Relaxed point defects in Ag2ZnIn2S5 (Cm)

Each is one defect in a periodic cell, named by the atoms that it adds and removes. Nearby atoms may have rearranged, and its site needn't be the most stable one. Unless it was free, the lattice is the bulk crystal's, which may come from another functional.

One interstitial Co atom (Ag10CoIn10S25Zn5, charge +2, atomic moments summing to 2.8 μB), relaxed in HSE06:
51
Lattice="1.6132 -7.9686 -5.6218 -10.4861 -1.9921 0.0204 3.2264 3.9843 -11.2435" pbc="T T T"
S -6.015 -3.931 -15.186
Zn 2.179 -2.143 -14.62
S -2.008 -3.954 -14.219
Co -6.393 -1.993 -13.985
S 1.772 0.011 -13.489
In -4.276 -4.177 -13.374
S 1.822 -4.022 -13.333
In -0.425 -4.005 -12.351
In -0.46 -0.007 -12.272
S -4.856 -1.997 -12.172
S -4.824 -6.061 -11.969
Ag -7.263 -6.046 -11.159
Ag 3.153 0.038 -11.186
S -0.735 -5.99 -10.898
S -0.769 -2.015 -10.879
S -0.695 2.005 -10.865
Ag -3.138 -6.021 -10.097
Ag -3.209 -2.002 -10.07
Ag -3.106 2.008 -10.083
S -7.641 -8.059 -9.679
S -7.648 -3.997 -9.733
S -7.623 0.06 -9.692
Zn 0.686 -5.954 -8.952
Zn 0.697 -1.999 -8.94
Zn 0.719 1.963 -8.912
S -3.728 -7.997 -8.597
S -3.722 -4.014 -8.624
S -3.727 0.011 -8.622
In -6.088 -3.994 -7.861
In -6.079 -7.93 -7.822
S 0.174 -3.981 -7.754
In -6.073 -0.06 -7.81
S 0.178 -0.019 -7.76
In -2.127 -7.978 -6.775
In -2.094 -3.982 -6.805
In -2.088 0.021 -6.81
S -6.434 -5.956 -6.402
S -6.431 -2.04 -6.397
Ag -8.85 -5.955 -5.675
Ag -8.855 -1.971 -5.661
S -2.38 -5.975 -5.308
S -2.351 -1.975 -5.328
Ag -4.809 -5.927 -4.503
Ag -4.762 -1.96 -4.53
S -9.234 -4.029 -3.917
Zn -1.047 -1.826 -3.373
S -5.202 -3.95 -2.948
In -7.488 -3.807 -2.112
S -1.467 0.057 -2.1
S -8.029 -1.912 -0.7
Ag 0.009 -0.022 -0.042

One interstitial Co atom (Ag10CoIn10S25Zn5, charge +1, atomic moments summing to 1.9 μB), loosely relaxed in HSE06:
51
Lattice="1.6132 -7.9686 -5.6218 -10.4861 -1.9921 0.0204 3.2264 3.9843 -11.2435" pbc="T T T"
S -6.045 -3.972 -15.277
Zn 2.229 -2.088 -14.606
S -2.049 -3.992 -14.222
Co -6.051 -2.039 -13.805
In -4.362 -4.137 -13.429
S 1.794 -4.029 -13.375
S 1.765 -0.017 -13.447
In -0.446 -4.019 -12.376
In -0.467 -0.009 -12.366
S -4.832 -6.053 -12.009
S -4.729 -2.003 -11.985
Ag 3.233 0.006 -11.264
Ag 3.207 -4.036 -11.227
S -0.743 -6.006 -10.913
S -0.722 -2.012 -10.917
S -0.73 1.977 -10.899
Ag -3.16 -6.027 -10.122
Ag -3.142 1.979 -10.113
Ag -3.06 -2.014 -9.977
S -7.65 -8.049 -9.718
S -7.636 -4 -9.74
S -7.641 0.004 -9.718
Zn 0.684 -5.984 -8.962
Zn 0.707 -2.008 -8.958
Zn 0.699 1.952 -8.944
S -3.722 -8.006 -8.607
S -3.703 -4.036 -8.61
S -3.727 0.004 -8.605
In -6.086 -7.961 -7.857
In -6.077 -4.005 -7.872
S 0.159 -3.997 -7.787
In -6.093 -0.062 -7.838
S 0.173 -0.032 -7.773
In -2.113 -7.991 -6.779
In -2.087 -4.005 -6.777
In -2.086 -0.009 -6.797
S -6.419 -5.98 -6.431
S -6.435 -2.044 -6.422
Ag 1.65 -3.996 -5.758
Ag 1.625 -0.049 -5.669
S -2.389 -5.996 -5.301
S -2.359 -1.997 -5.316
Ag -4.824 -5.97 -4.495
Ag -4.779 -1.983 -4.537
S -9.271 -4.052 -4.003
Zn -1.002 -1.931 -3.35
S -5.281 -3.973 -2.98
In -7.59 -3.873 -2.163
S -1.465 0.015 -2.133
S -8.048 -1.945 -0.744
Ag -0.005 -0.034 -0.044

One interstitial Co atom (Ag10CoIn10S25Zn5, atomic moments summing to 1.3 μB), relaxed in HSE06:
51
Lattice="1.6132 -7.9686 -5.6218 -10.4861 -1.9921 0.0204 3.2264 3.9843 -11.2435" pbc="T T T"
S -6.027 -3.976 -15.283
Zn 2.235 -2.089 -14.618
S -2.047 -4.003 -14.229
Co -6.183 -2.025 -13.773
S 1.804 -0.009 -13.489
In -4.366 -4.134 -13.436
S 1.81 -4.022 -13.372
In -0.445 -4.024 -12.371
In -0.435 -0.019 -12.336
S -4.828 -6.06 -12.009
S -4.727 -2.01 -12.034
Ag 3.214 -4.035 -11.233
Ag 3.216 -0.005 -11.239
S -0.746 -6.016 -10.905
S -0.73 -2.04 -10.892
S -0.728 1.993 -10.881
Ag -3.151 -6.03 -10.118
Ag -3.136 1.978 -10.125
Ag -3.082 -2.013 -9.987
S -7.649 -8.042 -9.711
S -7.631 -4.007 -9.732
S -7.631 0.012 -9.722
Zn 0.678 -5.984 -8.962
Zn 0.702 -2.021 -8.959
Zn 0.7 1.964 -8.951
S -3.728 -8.001 -8.606
S -3.701 -4.036 -8.611
S -3.721 0.009 -8.614
In -6.068 -4.008 -7.865
In -6.088 -7.96 -7.846
S 0.174 -4.003 -7.775
In -6.082 -0.062 -7.841
S 0.184 -0.028 -7.784
In -2.12 -7.986 -6.764
In -2.081 -4.006 -6.769
In -2.077 -0.01 -6.796
S -6.421 -5.978 -6.42
S -6.435 -2.043 -6.419
Ag -8.842 -5.99 -5.7
Ag 1.616 -0.024 -5.686
S -2.395 -5.994 -5.29
S -2.373 -1.992 -5.316
Ag -4.818 -5.973 -4.482
Ag -4.783 -1.997 -4.516
S -9.259 -4.036 -4.025
Zn -0.998 -1.922 -3.376
S -5.261 -3.972 -2.974
In -7.584 -3.876 -2.191
S -1.469 0.013 -2.143
S -8.056 -1.952 -0.753
Ag -0.018 -0.03 -0.07

One interstitial Co atom (Ag10CoIn10S25Zn5, charge +3), loosely relaxed in HSE06:
51
Lattice="1.6132 -7.9686 -5.6218 -10.4861 -1.9921 0.0204 3.2264 3.9843 -11.2435" pbc="T T T"
S -6.031 -3.664 -15.039
Zn 2.156 -2.162 -14.611
S -1.969 -3.954 -14.245
Co 3.932 0.022 -13.811
In -4.207 -4.199 -13.37
S 1.702 0.007 -13.433
S 1.854 -4.032 -13.326
In -0.401 -4.015 -12.371
S -4.927 -1.971 -12.343
In -0.55 0.009 -12.304
S -4.826 -6.055 -11.968
Ag -7.255 -6.095 -11.131
Ag -7.291 -1.93 -11.102
S -0.738 -5.99 -10.919
S -0.759 -2.016 -10.918
S -0.701 2.004 -10.875
Ag -3.131 -6.039 -10.102
Ag -3.092 1.995 -10.088
Ag -3.009 -2.015 -9.861
S -7.638 -4.01 -9.758
S -7.65 -8.137 -9.685
S -7.623 0.109 -9.676
Zn 0.675 -5.939 -8.977
Zn 0.707 -2 -8.966
Zn 0.712 1.954 -8.917
S -3.724 -7.995 -8.598
S -3.714 -4.05 -8.617
S -3.735 0.024 -8.623
In -6.083 -3.99 -7.882
In -6.072 -7.914 -7.845
S 0.177 -3.976 -7.775
In -6.07 -0.06 -7.794
S 0.176 -0.032 -7.781
In -2.142 -7.977 -6.765
In -2.081 -3.991 -6.797
In -2.085 0.027 -6.815
S -6.435 -5.95 -6.424
S -6.434 -2.052 -6.402
Ag 1.649 -3.972 -5.748
Ag 1.637 0.031 -5.736
S -2.371 -5.972 -5.293
S -2.339 -1.974 -5.336
Ag -4.748 -1.914 -4.559
Ag -4.813 -5.943 -4.533
S -9.272 -4.257 -3.798
Zn -1.099 -1.805 -3.37
S -5.217 -3.933 -3.018
In -7.454 -3.736 -2.136
S -1.486 0.076 -2.113
S -8.023 -1.881 -0.697
Ag 0.033 -0.141 -0.144

One interstitial Co atom (Ag10CoIn10S25Zn5, charge -1), loosely relaxed in HSE06:
51
Lattice="1.6132 -7.9686 -5.6218 -10.4861 -1.9921 0.0204 3.2264 3.9843 -11.2435" pbc="T T T"
Zn 2.293 -2.036 -14.637
S -2.148 -3.769 -14.055
S 2.071 -4.135 -13.553
In -4.522 -4.03 -13.581
S 1.748 -0.096 -13.393
In -0.613 -0.384 -12.564
In 0.017 -3.925 -12.27
Co -1.905 -2.547 -12.148
S -4.563 -1.97 -12.122
S -4.87 -5.929 -12.026
Ag -7.09 -2.078 -11.374
Ag 3.189 -4.004 -11.231
S -0.731 1.874 -11.042
S -0.586 -6.05 -10.911
S -1.224 -1.529 -10.369
Ag -2.992 -5.837 -10.332
Ag -3.027 2.187 -9.978
S 2.734 -1.991 -9.759
S -7.549 -0.094 -9.823
Ag -3.634 -2.013 -9.749
S -7.618 -7.957 -9.623
Zn 0.729 1.817 -9.168
Zn 0.551 -2.012 -8.979
Zn 0.693 -6.064 -8.91
S -3.69 -7.771 -8.601
S -3.845 -4.139 -8.549
S -3.785 0.2 -8.507
In -6.031 -7.938 -7.78
In -6.226 -4.012 -7.831
S 0.106 -4.041 -7.771
In -6.163 0.046 -7.829
S 0.265 0.005 -7.698
In -2.098 -8.04 -6.755
In -2.148 -4.047 -6.778
In -2.022 -0.02 -6.816
S -6.504 -5.966 -6.372
S -6.466 -1.971 -6.449
Ag 1.54 -3.896 -5.671
Ag -8.862 -1.962 -5.535
S -2.427 -6.024 -5.281
S -2.356 -2.018 -5.333
Ag -4.778 -1.671 -4.595
Ag -4.864 -5.853 -4.438
S 1.197 -5.968 -4.219
S -9.309 -3.973 -4.034
Zn -0.989 -2.071 -3.309
S -5.374 -3.692 -3.174
In -7.648 -3.882 -2.251
S -1.449 -0.071 -2.121
S -7.948 -1.949 -0.72
Ag -10.426 -2.022 -0.03
